Relaxed point defects in Hf7SiO16 (P1)

Each is one defect in a periodic cell, named by the atoms that it adds and removes. Nearby atoms may have rearranged, and its site needn't be the most stable one. Unless it was free, the lattice is the bulk crystal's, which may come from another functional.

One interstitial C atom (CHf28O64Si4, charge +4), loosely relaxed in r2SCAN:
97
Lattice="-6.8453 7.3323 0.0054 -0.9916 -0.922 -10.0242 -7.7716 -7.3639 0.0145" pbc="T T T"
Hf -1.028 -0.918 -10.022
O -12.275 -2.08 -9.179
O -10.245 -0.634 -9.2
O -6.257 3.017 -9.17
O -8.834 -6.088 -9.088
O -6.741 -4.326 -9.103
O -5.008 -1.955 -9.119
O -2.906 -0.598 -9.13
O -8.428 1.309 -9.122
O -12.242 0.71 -8.843
O -4.911 0.773 -8.765
O -8.786 -2.754 -8.696
O -8.366 4.577 -8.707
O -10.827 -4.452 -8.646
O -10.562 2.91 -8.549
O -14.465 -0.858 -8.36
O -7.206 -0.777 -8.374
Hf -6.771 -2.617 -7.863
Hf -3.379 -2.324 -7.892
Hf -7.174 -6.286 -7.843
Hf -10.68 -2.359 -7.839
Hf -10.164 0.989 -7.786
Hf -6.739 1.176 -7.843
Hf -6.235 4.64 -7.751
Hf -2.808 1.031 -7.73
O -6.875 2.885 -6.778
O -5.087 -2.968 -6.695
O -10.734 -0.699 -6.682
O -7.011 -4.561 -6.552
O -12.331 -3.025 -6.642
O -3.355 -0.701 -6.649
O -8.545 0.806 -6.586
O -8.943 -6.429 -6.538
O -10.08 -3.441 -6.126
O -7.706 -2.141 -6.088
O -13.374 0.138 -6.103
O -6.047 0.226 -6.134
O -11.342 1.817 -6.083
O -7.18 5.269 -6.049
O -3.825 1.854 -5.941
O -9.509 3.994 -5.892
Si -5.527 -4.29 -5.826
Si -11.591 -3.864 -5.273
Hf -7.768 -0.376 -5.131
Hf -8.257 -7.693 -5.05
Hf -8.449 -3.884 -5.047
Hf -11.731 -0.138 -4.995
Hf -4.374 0.03 -5.048
Hf -7.436 3.422 -4.99
C -10.019 4.147 -4.727
O -3.871 -2.14 -4.365
O -5.438 3.411 -4.369
O -6.033 -3.927 -4.315
O -11.609 -2.064 -4.228
O -9.572 -0.332 -4.053
O -8.16 -5.616 -3.982
O -2.24 -0.214 -3.957
O -7.652 1.616 -4.021
O -10.392 -4.175 -3.88
O -9.671 3.334 -3.779
O -6.117 -0.618 -3.741
O -8.209 -2.513 -3.581
O -13.539 -0.459 -3.642
O -7.638 4.952 -3.584
O -11.544 1.197 -3.46
O -4.258 1.144 -3.369
Hf -5.613 4.979 -2.867
Hf -6.194 -2.442 -2.766
Hf -9.559 1.263 -2.761
Hf -10.081 -2.064 -2.738
Hf -2.249 1.449 -2.745
Hf -6.527 -5.901 -2.571
Hf -2.585 -1.892 -2.501
Hf -6.047 1.421 -2.543
O -4.426 -2.562 -1.803
O -6.207 3.24 -1.763
O -11.788 -2.582 -1.688
O -8.33 -6.291 -1.596
O -6.627 -4.128 -1.626
O -7.876 0.998 -1.639
O -10.217 -0.413 -1.527
O -2.894 -0.332 -1.377
O -9.432 -3.277 -1.211
O -6.671 5.718 -1.184
O -7.122 -1.661 -1.137
O -8.971 4.143 -1.053
O -10.499 1.89 -1.048
O -3.233 1.953 -0.996
O -12.655 0.499 -0.823
O -5.371 0.567 -0.778
Hf -11.237 -3.665 -0.086
Hf -3.986 -3.719 -0.128
Hf -7.796 -3.378 -0.075
Si -11.026 0.363 -0.149
Si -3.737 0.48 -0.081
Hf -7.206 4.001 -0.13
Hf -7.373 0.004 0.004

One interstitial C atom (CHf28O64Si4), loosely relaxed in r2SCAN:
97
Lattice="-6.8453 7.3323 0.0054 -0.9916 -0.922 -10.0242 -7.7716 -7.3639 0.0145" pbc="T T T"
Hf -8.301 -0.993 -9.987
Hf -7.877 6.364 -9.974
O -4.992 -2.077 -9.205
O -10.231 -0.653 -9.206
O -2.951 -0.641 -9.212
O -6.258 3.005 -9.158
O -8.874 -6.07 -9.111
O -6.731 -4.351 -9.132
O -12.299 -2.035 -9.119
O -8.366 1.267 -9.132
O -4.936 0.709 -8.815
O -12.213 0.753 -8.764
O -8.343 4.576 -8.758
O -8.832 -2.789 -8.735
O -10.959 -4.475 -8.621
O -10.429 2.894 -8.643
O -14.53 -0.858 -8.307
O -7.165 -0.883 -8.334
Hf -3.365 -2.35 -7.919
Hf -7.205 -6.203 -7.83
Hf -10.7 -2.351 -7.837
Hf -10.125 0.994 -7.769
Hf -2.874 1.01 -7.779
Hf -6.725 1.136 -7.829
Hf -6.721 -2.766 -7.692
Hf -6.253 4.624 -7.727
O -6.888 2.857 -6.756
O -7.353 -4.504 -6.677
O -4.976 -3.001 -6.67
O -10.748 -0.677 -6.691
O -3.411 -0.707 -6.713
O -9.025 -6.473 -6.573
O -12.357 -3.035 -6.628
O -8.49 0.785 -6.602
O -13.406 0.112 -6.183
O -9.501 3.995 -6.172
O -10.153 -3.47 -6.146
O -6.069 0.165 -6.12
O -7.741 -2.133 -6.035
O -3.868 1.789 -6.017
O -10.93 1.883 -6.035
O -7.204 5.256 -6.027
Si -4.076 -3.829 -5.371
Si -11.675 -4.009 -5.322
Hf -8.289 -7.672 -5.108
Hf -8.536 -3.946 -5.116
Hf -7.807 -0.375 -5.1
Hf -7.836 3.467 -5.084
Hf -4.427 -0.134 -5.041
Hf -11.77 0.126 -5.034
O -5.5 -4.035 -4.373
O -5.367 3.431 -4.374
O -4.264 -2.04 -4.257
C -5.755 -5.4 -4.16
O -11.641 -1.761 -4.056
O -2.306 -0.331 -4.059
O -8.402 -5.669 -3.992
O -9.532 -0.229 -3.99
O -7.628 1.691 -4.012
O -10.521 -4.178 -3.921
O -9.777 3.151 -3.945
O -6.305 -0.557 -3.659
O -8.205 -2.599 -3.605
O -13.707 -0.473 -3.623
O -7.691 4.825 -3.56
O -4.318 1.078 -3.439
O -11.561 1.28 -3.233
Hf -6.129 -2.471 -2.878
Hf -5.603 4.95 -2.947
Hf -2.751 -2.061 -2.771
Hf -2.345 1.349 -2.814
Hf -10.111 -2.003 -2.74
Hf -9.5 1.395 -2.734
Hf -6.087 1.428 -2.587
Hf -6.718 -6.064 -2.44
O -4.49 -2.686 -1.766
O -6.727 -4.146 -1.742
O -11.806 -2.62 -1.692
O -6.176 3.22 -1.738
O -7.858 0.993 -1.601
O -8.516 -6.338 -1.528
O -2.987 -0.451 -1.534
O -10.247 -0.411 -1.492
O -9.472 -3.256 -1.177
O -7.068 -1.688 -1.173
O -8.971 4.073 -1.196
O -6.608 5.697 -1.168
O -3.283 1.875 -1.051
O -10.441 1.879 -0.955
O -5.383 0.501 -0.805
O -12.649 0.518 -0.704
Hf -7.777 -3.379 -0.157
Si -3.745 0.352 -0.166
Hf -7.255 3.986 -0.174
Hf -3.953 -3.712 -0.101
Si -10.995 0.377 -0.1
Hf -3.511 3.617 -0.139

One interstitial C atom (CHf28O64Si4, charge +1, atomic moments summing to 0.7 μB), loosely relaxed in r2SCAN:
97
Lattice="-6.8453 7.3323 0.0054 -0.9916 -0.922 -10.0242 -7.7716 -7.3639 0.0145" pbc="T T T"
Hf -8.731 -8.247 -10.008
O -6.681 -4.322 -9.171
O -12.27 -2.117 -9.204
O -10.19 -0.672 -9.216
O -2.892 -0.609 -9.181
O -8.386 1.257 -9.199
O -6.283 3.004 -9.162
O -8.807 -6.075 -9.102
O -4.982 -2 -9.117
O -12.225 0.641 -8.949
O -4.92 0.77 -8.812
O -10.298 2.934 -8.822
O -8.795 -2.768 -8.708
O -8.323 4.634 -8.709
O -10.893 -4.471 -8.579
O -14.397 -0.841 -8.358
O -7.188 -0.825 -8.332
Hf -10.702 -2.374 -7.851
Hf -3.332 -2.367 -7.909
Hf -10.193 0.957 -7.922
Hf -6.752 1.186 -7.88
Hf -7.072 -6.177 -7.765
Hf -6.854 -2.731 -7.774
Hf -6.261 4.63 -7.753
Hf -2.816 0.996 -7.746
C -11.919 2.343 -6.882
O -7.649 -4.429 -6.822
O -5.103 -3.542 -6.782
O -6.974 2.886 -6.772
O -10.802 -0.653 -6.724
O -3.524 -0.736 -6.712
O -8.985 -6.627 -6.584
O -12.38 -3.029 -6.615
O -8.603 0.847 -6.648
O -10.142 -3.351 -6.064
O -6.075 0.306 -6.139
O -7.246 5.262 -6.076
O -7.6 -2.089 -5.971
O -13.35 0.2 -6.047
O -9.695 4.001 -6.036
O -3.784 1.843 -5.943
O -11.197 1.966 -5.762
Si -11.643 -3.903 -5.229
Hf -7.808 -0.271 -5.168
Hf -8.262 -7.724 -5.064
Hf -8.469 -3.882 -5.094
Hf -7.938 3.498 -5.13
Hf -4.435 -0.008 -5.042
Si -4.229 -3.712 -4.947
Hf -11.727 -0.2 -4.948
O -4.296 -2.047 -4.325
O -5.378 3.328 -4.279
O -5.788 -3.967 -4.19
O -11.611 -2.077 -4.187
O -9.568 -0.346 -4.073
O -7.734 1.711 -4.071
O -8.16 -5.641 -4.049
O -2.282 -0.266 -4.042
O -10.394 -4.222 -3.856
O -9.887 3.18 -3.772
O -6.293 -0.472 -3.71
O -13.576 -0.516 -3.637
O -7.716 4.893 -3.629
O -8.205 -2.584 -3.522
O -11.555 1.053 -3.399
O -4.268 1.071 -3.353
Hf -6.18 -2.388 -2.883
Hf -5.658 4.905 -2.877
Hf -9.55 1.308 -2.793
Hf -2.257 1.379 -2.769
Hf -6.537 -5.846 -2.658
Hf -10.071 -2.102 -2.707
Hf -2.747 -1.978 -2.735
Hf -6.09 1.505 -2.649
O -4.498 -2.55 -1.772
O -6.633 -4.117 -1.667
O -11.804 -2.67 -1.705
O -7.861 0.975 -1.682
O -6.282 3.244 -1.723
O -8.317 -6.3 -1.64
O -10.232 -0.449 -1.525
O -2.914 -0.406 -1.474
O -8.987 4.118 -1.264
O -9.442 -3.255 -1.132
O -7.088 -1.663 -1.144
O -10.497 1.888 -1.099
O -6.642 5.703 -1.15
O -3.182 1.909 -1.013
O -12.667 0.498 -0.882
O -5.354 0.573 -0.814
Hf -3.961 -3.704 -0.217
Si -11.069 0.341 -0.209
Hf -7.731 -3.39 -0.109
Si -3.72 0.417 -0.132
Hf -3.486 3.645 -0.083
Hf -7.345 4.033 -0.129
Hf -7.29 -0.009 -0.018

One interstitial C atom (CHf28O64Si4, charge +3, atomic moments summing to 0.7 μB), loosely relaxed in r2SCAN:
97
Lattice="-6.8453 7.3323 0.0054 -0.9916 -0.922 -10.0242 -7.7716 -7.3639 0.0145" pbc="T T T"
Hf -1.005 -0.916 -10.014
O -12.269 -2.071 -9.171
O -10.229 -0.636 -9.206
O -6.248 3.016 -9.152
O -8.818 -6.073 -9.075
O -6.727 -4.326 -9.098
O -4.991 -1.963 -9.13
O -2.894 -0.597 -9.136
O -8.41 1.313 -9.123
O -12.225 0.714 -8.837
O -4.91 0.769 -8.779
O -8.782 -2.763 -8.695
O -8.347 4.584 -8.696
O -10.839 -4.457 -8.641
O -10.528 2.911 -8.553
O -7.197 -0.777 -8.383
O -14.452 -0.845 -8.344
Hf -6.761 -2.619 -7.859
Hf -3.357 -2.326 -7.867
Hf -7.151 -6.255 -7.824
Hf -10.672 -2.37 -7.836
Hf -10.153 0.982 -7.791
Hf -6.73 1.182 -7.832
Hf -2.8 1.034 -7.724
Hf -6.231 4.64 -7.737
O -6.897 2.891 -6.758
O -5.078 -2.926 -6.71
O -10.721 -0.71 -6.681
O -12.326 -3.036 -6.634
O -3.336 -0.687 -6.648
O -8.538 0.803 -6.589
O -8.924 -6.389 -6.526
O -6.933 -4.545 -6.524
O -10.076 -3.456 -6.12
O -7.71 -2.139 -6.092
O -13.364 0.131 -6.102
O -6.045 0.206 -6.135
O -11.326 1.789 -6.109
O -7.166 5.284 -6.04
O -3.827 1.835 -5.946
O -9.51 4.056 -5.891
Si -5.413 -4.244 -5.763
Si -11.604 -3.896 -5.264
Hf -8.424 -3.894 -5.053
Hf -7.774 -0.377 -5.128
Hf -8.247 -7.683 -5.047
Hf -11.723 -0.138 -4.994
Hf -4.378 -0.016 -5.036
Hf -7.593 3.464 -5.006
C -10.303 3.99 -4.794
O -5.444 3.4 -4.352
O -6.098 -3.94 -4.286
O -3.98 -2.133 -4.303
O -11.6 -2.053 -4.216
O -9.575 -0.311 -4.054
O -8.17 -5.632 -3.976
O -2.244 -0.228 -3.983
O -7.661 1.636 -4.034
O -10.4 -4.192 -3.876
O -9.674 3.313 -3.785
O -6.164 -0.591 -3.723
O -8.219 -2.509 -3.587
O -13.537 -0.461 -3.64
O -7.633 4.962 -3.568
O -11.555 1.209 -3.469
O -4.26 1.119 -3.377
Hf -5.605 4.959 -2.884
Hf -6.168 -2.432 -2.785
Hf -9.562 1.309 -2.782
Hf -2.253 1.424 -2.753
Hf -10.078 -2.058 -2.732
Hf -6.533 -5.89 -2.574
Hf -2.622 -1.927 -2.579
Hf -6.058 1.451 -2.585
O -4.445 -2.575 -1.765
O -11.784 -2.601 -1.691
O -7.875 1.012 -1.653
O -6.203 3.244 -1.745
O -8.329 -6.297 -1.592
O -6.639 -4.12 -1.636
O -10.225 -0.407 -1.531
O -2.899 -0.355 -1.415
O -9.431 -3.267 -1.197
O -6.622 5.716 -1.16
O -7.115 -1.658 -1.141
O -8.964 4.151 -1.077
O -10.49 1.899 -1.045
O -3.217 1.936 -1.003
O -12.647 0.52 -0.818
O -5.368 0.569 -0.802
Si -11.015 0.368 -0.151
Hf -3.964 -3.71 -0.119
Hf -7.786 -3.375 -0.084
Si -3.73 0.458 -0.102
Hf -3.47 3.678 -0.102
Hf -7.214 4.014 -0.13
Hf -7.352 0.014 -0.015

One interstitial S atom (Hf28O64SSi4, charge -2), loosely relaxed in r2SCAN:
97
Lattice="-6.8453 7.3323 0.0054 -0.9916 -0.922 -10.0242 -7.7716 -7.3639 0.0145" pbc="T T T"
Hf -8.444 -1.046 -10
Si -4.329 -0.746 -10.004
O -6.746 -4.295 -9.172
O -12.378 -2.005 -9.173
O -10.298 -0.624 -9.164
O -8.89 -6.05 -9.129
O -2.794 -0.682 -9.067
O -8.424 1.273 -9.053
O -4.779 -2.146 -8.952
O -6.174 2.928 -9.008
O -10.97 -4.503 -8.824
O -8.925 -2.798 -8.803
O -4.861 0.606 -8.783
O -12.306 0.717 -8.837
O -8.329 4.389 -8.84
O -14.59 -0.888 -8.418
O -7.161 -0.909 -8.435
O -10.59 2.805 -8.375
Hf -7.248 -6.206 -7.867
Hf -10.768 -2.381 -7.936
Hf -2.855 1.015 -7.771
Hf -6.714 1.098 -7.785
Hf -6.332 4.584 -7.78
Hf -6.553 -2.75 -7.725
Hf -3.182 -2.479 -7.704
Hf -10.111 0.947 -7.691
O -7.238 -4.492 -6.743
O -12.373 -3.038 -6.714
O -10.777 -0.753 -6.682
O -6.972 2.834 -6.671
O -8.987 -6.428 -6.592
O -3.313 -0.725 -6.607
O -8.482 0.662 -6.613
O -4.939 -3.006 -6.472
O -10.126 -3.489 -6.281
O -7.713 -2.127 -6.183
O -13.396 0.179 -6.164
O -6.002 0.118 -6.135
O -3.867 1.826 -6.074
O -7.299 5.269 -6.146
O -9.542 3.838 -5.956
O -11.042 1.772 -5.852
Si -11.624 -3.968 -5.422
Hf -8.424 -3.851 -5.241
Si -11.059 3.346 -5.184
Hf -8.314 -7.704 -5.101
Hf -7.763 -0.449 -5.077
Hf -11.757 -0.066 -5.021
Hf -4.335 -0.047 -4.934
Hf -7.786 3.5 -4.926
O -5.302 3.472 -4.467
O -5.6 -3.905 -4.154
O -7.729 1.566 -4.161
O -10.378 -4.136 -4.055
O -11.549 -1.889 -4.149
O -2.269 0.102 -4.148
O -8.064 -5.48 -4.04
O -9.53 -0.321 -4.013
O -4.131 -1.778 -3.888
O -7.81 5.306 -3.798
O -8.134 -2.485 -3.746
O -6.253 -0.47 -3.715
O -13.576 -0.425 -3.731
O -9.799 3.155 -3.747
O -11.539 1.068 -3.354
O -4.248 1.283 -3.381
Hf -5.585 5 -3.033
Hf -5.993 -2.335 -2.762
Hf -10.019 -2.072 -2.76
Hf -9.539 1.317 -2.779
Hf -2.186 1.602 -2.845
Hf -6.129 1.552 -2.685
Hf -6.503 -5.778 -2.641
O -6.958 3.443 -2.626
Hf -2.642 -2.183 -2.542
O -11.788 -2.735 -1.809
O -8.26 -6.366 -1.719
O -6.701 -4.062 -1.681
O -4.398 -2.879 -1.656
O -7.871 1.081 -1.588
O -9.509 -3.632 -1.456
O -10.234 -0.529 -1.462
O -7.534 -1.698 -1.308
O -2.464 -0.736 -1.221
O -6.444 5.55 -1.208
S -5.216 -0.226 -1.091
O -2.971 1.591 -0.954
O -10.518 1.781 -1.016
O -5.451 2.575 -1.006
O -8.933 3.911 -0.973
O -12.696 0.505 -0.853
Hf -7.021 3.74 -0.375
Hf -3.66 3.35 -0.287
Hf -7.941 -3.394 -0.187
Si -11.086 0.334 -0.163
Hf -6.867 7.194 -0.129
Hf -10.765 3.478 0.013

One interstitial S atom (Hf28O64SSi4), loosely relaxed in r2SCAN:
97
Lattice="-6.8453 7.3323 0.0054 -0.9916 -0.922 -10.0242 -7.7716 -7.3639 0.0145" pbc="T T T"
Hf -8.743 -8.197 -9.956
O -12.308 -2.128 -9.153
O -10.263 -0.686 -9.179
O -6.328 2.967 -9.195
O -6.663 -4.316 -9.113
O -5.041 -1.863 -9.065
O -8.472 1.29 -9.127
O -8.777 -6.015 -9.01
O -2.821 -0.516 -9.019
O -10.457 2.923 -8.864
O -4.96 0.775 -8.76
O -8.826 -2.842 -8.744
O -12.23 0.696 -8.75
O -8.314 4.546 -8.662
O -10.986 -4.479 -8.523
O -14.442 -0.842 -8.288
O -7.303 -0.828 -8.296
Hf -3.362 -2.298 -7.896
Hf -6.789 1.176 -7.88
Hf -10.676 -2.424 -7.822
Hf -10.196 0.993 -7.803
Hf -6.268 4.602 -7.773
Hf -7.147 -6.2 -7.727
Hf -6.753 -2.709 -7.704
Hf -2.808 1.034 -7.661
O -6.782 2.845 -6.755
O -7.377 -4.459 -6.71
O -5.053 -3.027 -6.684
O -10.642 -0.718 -6.667
O -12.34 -3.009 -6.594
O -3.418 -0.709 -6.618
O -8.564 0.992 -6.551
O -8.957 -6.53 -6.487
O -9.666 3.856 -6.219
O -10.094 -3.466 -6.076
O -6.082 0.239 -6.149
O -11.203 1.793 -6.073
O -7.286 5.217 -6.104
O -7.73 -2.087 -5.978
O -13.365 0.138 -6.024
O -3.808 1.809 -5.919
Si -4.365 -3.968 -5.381
Si -11.612 -3.96 -5.254
Hf -7.953 3.366 -5.267
Hf -8.398 -3.929 -5.065
Hf -7.819 -0.28 -5.137
Hf -8.284 -7.788 -5.04
Hf -11.677 -0.121 -5.001
Hf -4.456 -0.057 -5.002
O -5.823 -4.016 -4.347
O -4.342 -2.006 -4.278
O -5.275 3.338 -4.29
O -11.557 -1.977 -4.148
O -8.166 -5.691 -3.978
O -9.506 -0.296 -3.981
O -2.288 -0.323 -3.988
O -7.693 1.735 -4.023
O -9.981 3.095 -4.023
O -10.372 -4.252 -3.849
O -6.321 -0.498 -3.699
O -7.68 4.717 -3.729
O -13.648 -0.549 -3.574
O -8.147 -2.656 -3.484
O -11.558 1.061 -3.378
O -4.29 1.065 -3.324
Hf -6.07 -2.445 -2.966
Hf -2.757 -2.388 -3.02
Hf -5.595 4.857 -2.923
Hf -2.286 1.382 -2.755
Hf -10.031 -2.063 -2.704
Hf -9.554 1.415 -2.687
Hf -6.545 -5.914 -2.618
Hf -6.127 1.472 -2.615
O -4.396 -2.588 -1.779
O -6.413 -4.147 -1.658
O -11.766 -2.671 -1.723
O -7.877 0.886 -1.659
O -6.264 3.219 -1.731
O -9.007 3.455 -1.579
O -8.312 -6.04 -1.498
O -10.219 -0.497 -1.46
O -3.177 -0.321 -1.37
O -6.997 -1.707 -1.157
S -1.695 -1.138 -1.196
O -9.42 -3.226 -1.086
O -6.5 5.605 -1.108
O -10.618 1.739 -0.98
O -3.264 1.946 -0.991
O -12.685 0.449 -0.797
O -5.478 0.643 -0.725
Hf -4.043 -3.803 -0.23
Hf -7.661 -3.419 -0.186
Hf -7.461 3.985 -0.2
Si -11.054 0.272 -0.128
Hf -3.506 3.68 -0.073
Hf -7.37 -0.098 0.009
Si -3.921 0.521 -0.032

One interstitial S atom (Hf28O64SSi4, charge +2), loosely relaxed in r2SCAN:
97
Lattice="-6.8453 7.3323 0.0054 -0.9916 -0.922 -10.0242 -7.7716 -7.3639 0.0145" pbc="T T T"
Hf -8.534 -0.782 -9.962
Si -4.251 -0.459 -9.899
O -6.687 -4.211 -9.224
O -12.323 -2.085 -9.159
O -10.366 -0.597 -9.166
O -8.429 1.256 -9.187
O -6.251 2.973 -9.156
O -8.804 -5.973 -9.061
O -2.756 -0.52 -9.126
O -4.825 -1.822 -8.943
O -8.882 -2.681 -8.827
O -12.254 0.814 -8.808
O -4.822 0.789 -8.757
O -8.31 4.592 -8.738
O -10.923 -4.427 -8.583
O -10.456 2.91 -8.602
O -7.176 -0.809 -8.478
O -14.471 -0.827 -8.295
Hf -6.726 1.153 -7.867
Hf -7.16 -6.173 -7.799
Hf -6.651 -2.655 -7.767
Hf -10.716 -2.384 -7.827
Hf -3.275 -2.357 -7.756
Hf -10.231 1.045 -7.685
Hf -6.265 4.615 -7.718
Hf -2.811 1.121 -7.63
O -7.321 -4.42 -6.806
O -6.936 2.868 -6.768
O -10.754 -0.717 -6.665
O -8.53 0.818 -6.671
O -12.383 -3.033 -6.582
O -5.012 -2.988 -6.617
O -3.307 -0.661 -6.623
O -8.959 -6.37 -6.479
O -6.066 0.175 -6.207
O -10.124 -3.453 -6.101
O -7.751 -2.1 -6.137
O -13.39 0.211 -6.083
O -9.64 3.859 -6.106
O -11.133 1.796 -5.955
O -7.286 5.27 -6.047
O -3.841 1.842 -5.926
Si -4.322 -3.936 -5.284
Si -11.645 -3.915 -5.212
Hf -8.405 -3.933 -5.189
Hf -7.862 -0.373 -5.185
Hf -8.286 -7.681 -5.078
Hf -7.95 3.46 -5.138
Hf -11.763 -0.137 -4.989
Hf -4.457 -0.083 -5.031
O -5.82 -4.026 -4.376
O -5.415 3.286 -4.271
O -11.644 -2.077 -4.215
O -4.282 -1.989 -4.228
O -9.617 -0.342 -4.07
O -7.785 1.674 -4.147
O -8.193 -5.637 -4
O -2.241 -0.318 -3.947
O -9.936 3.136 -3.888
O -10.432 -4.232 -3.849
O -6.354 -0.486 -3.815
O -8.186 -2.56 -3.653
O -13.635 -0.526 -3.656
O -7.741 4.757 -3.563
O -11.622 1.051 -3.368
O -4.299 1.04 -3.348
Hf -6.095 -2.474 -3.092
Hf -5.65 4.897 -2.909
Hf -10.073 -2.109 -2.767
Hf -2.763 -2.135 -2.765
Hf -9.623 1.326 -2.828
Hf -2.292 1.369 -2.783
Hf -6.183 1.58 -2.839
Hf -6.598 -5.866 -2.622
O -4.47 -3.007 -1.887
O -6.774 -4.073 -1.777
O -11.794 -2.688 -1.736
O -7.919 1.035 -1.731
O -6.229 3.212 -1.723
O -8.352 -6.364 -1.605
O -10.216 -0.509 -1.5
O -2.981 -0.485 -1.343
O -9.408 -3.209 -1.152
O -6.933 -1.53 -1.209
S -5.256 -0.956 -1.196
O -6.585 5.672 -1.169
O -8.983 4.089 -1.145
O -5.556 0.625 -0.97
O -10.475 1.788 -1.018
O -3.118 1.861 -0.947
O -12.651 0.529 -0.801
Si -11.011 0.319 -0.164
Hf -7.274 4.002 -0.15
Hf -7.712 -3.36 -0.114
Hf -10.777 3.516 -0.114
Hf -3.467 3.658 -0.106
Hf -14.513 -0.06 0.001

One interstitial S atom (Hf28O64SSi4, charge +4), loosely relaxed in r2SCAN:
97
Lattice="-6.8453 7.3323 0.0054 -0.9916 -0.922 -10.0242 -7.7716 -7.3639 0.0145" pbc="T T T"
Hf -7.901 6.325 -10
O -10.224 -0.658 -9.209
O -2.927 -0.618 -9.175
O -8.855 -6.11 -9.134
O -12.297 -2.057 -9.133
O -5.025 -2.013 -9.149
O -8.415 1.263 -9.139
O -6.275 2.987 -9.139
O -6.748 -4.358 -8.982
O -12.223 0.694 -8.834
O -4.93 0.745 -8.804
O -8.358 4.552 -8.756
O -8.796 -2.786 -8.684
O -10.899 -4.457 -8.622
O -10.566 2.865 -8.555
O -14.516 -0.873 -8.322
O -7.2 -0.81 -8.333
Hf -7.187 -6.313 -7.913
Hf -3.351 -2.319 -7.911
Hf -10.123 0.951 -7.891
Hf -10.699 -2.379 -7.846
Hf -2.825 1.027 -7.761
Hf -6.733 1.187 -7.839
Hf -6.659 -2.609 -7.731
Hf -6.264 4.597 -7.711
O -10.726 -0.667 -6.675
O -3.252 -0.665 -6.658
O -6.884 2.868 -6.733
O -8.904 -6.294 -6.557
O -12.385 -3 -6.588
O -4.962 -2.732 -6.569
O -8.595 0.881 -6.582
O -6.907 -4.589 -6.375
O -13.28 0.151 -6.184
O -9.514 3.992 -6.161
O -10.196 -3.459 -6.126
O -7.781 -2.196 -6.052
O -6.102 0.173 -6.148
O -3.878 1.804 -6.021
O -7.202 5.275 -6.007
O -11.391 2.136 -5.913
S -5.95 -5.146 -5.269
Si -11.708 -3.994 -5.28
Si -4.023 -3.382 -5.183
Hf -7.847 -0.364 -5.157
Hf -8.273 -7.66 -5.131
Hf -4.425 -0.05 -5.099
Hf -7.862 3.434 -5.076
Hf -8.638 -3.887 -5.023
Hf -11.695 -0.351 -4.916
O -5.662 -3.82 -4.43
O -5.418 3.288 -4.323
O -4.133 -1.965 -4.248
O -11.605 -2.13 -4.122
O -8.148 -5.598 -3.977
O -9.613 -0.359 -4.044
O -2.168 -0.301 -3.988
O -7.729 1.634 -4.048
O -10.448 -4.306 -3.923
O -9.879 3.184 -3.914
O -6.336 -0.568 -3.708
O -13.603 -0.549 -3.704
O -8.24 -2.627 -3.538
O -7.7 4.74 -3.519
O -11.584 1.046 -3.408
O -4.28 0.998 -3.407
Hf -5.661 4.848 -2.908
Hf -6.201 -2.377 -2.755
Hf -9.581 1.342 -2.799
Hf -2.286 1.333 -2.758
Hf -2.684 -2.018 -2.659
Hf -6.101 1.422 -2.654
Hf -10.084 -2.078 -2.625
Hf -6.567 -6.027 -2.475
O -6.652 -4.169 -1.695
O -11.815 -2.65 -1.671
O -4.5 -2.605 -1.745
O -7.893 0.985 -1.651
O -6.184 3.175 -1.715
O -8.36 -6.401 -1.603
O -10.235 -0.448 -1.479
O -2.925 -0.431 -1.453
O -9.453 -3.32 -1.151
O -6.642 5.659 -1.195
O -7.137 -1.691 -1.139
O -9.016 4.079 -1.099
O -10.537 1.866 -1.043
O -3.248 1.869 -1.034
O -12.677 0.462 -0.761
O -5.393 0.51 -0.822
Hf -7.249 3.972 -0.178
Hf -4.004 -3.732 -0.119
Hf -7.789 -3.384 -0.073
Si -11.021 0.335 -0.132
Si -3.761 0.392 -0.147
Hf -3.515 3.597 -0.098
Hf -7.318 -0.018 -0.005
